Relaxed crystal structures

LaAuGa (Pnma), relaxed in r2SCAN:
{"group": "Pnma", "cell": {"a": 7.628, "b": 4.628, "c": 7.924}, "sites": [["La", "4c", 0.0039, 0.25, 0.2187], ["Au", "4c", 0.286, 0.25, 0.9163], ["Ga", "4c", 0.1965, 0.25, 0.5834]]}

LaAuGa (P-62m), no spin, relaxed in r2SCAN:
{"group": "P-62m", "cell": {"a": 7.589, "c": 4.189}, "sites": [["La", "3f", 0.5837, 0, 0], ["Ga", "3g", 0.2343, 0, 0.5], ["Au", "2d", "1/3", "2/3", 0.5], ["Au", "1a", 0, 0, 0]]}

LaAuGa (P63/mmc), no spin, relaxed in r2SCAN:
{"group": "P6_3/mmc", "cell": {"a": 4.636, "c": 15.201}, "sites": [["La", "2a", 0, 0, 0], ["La", "2b", 0, 0, 0.25], ["Ga", "4f", "1/3", "2/3", 0.1378], ["Au", "4f", "2/3", "1/3", 0.1214]]}

CeAuGa (Imm2), relaxed in r2SCAN:
{"group": "Imm2", "cell": {"a": 4.61, "b": 7.391, "c": 7.911}, "sites": [["Ce", "2a", 0, 0, 0.537], ["Ce", "2b", 0, 0.5, 0.4851], ["Ga", "4d", 0, 0.1927, 0.179], ["Au", "4d", 0, 0.2727, 0.8464]]}
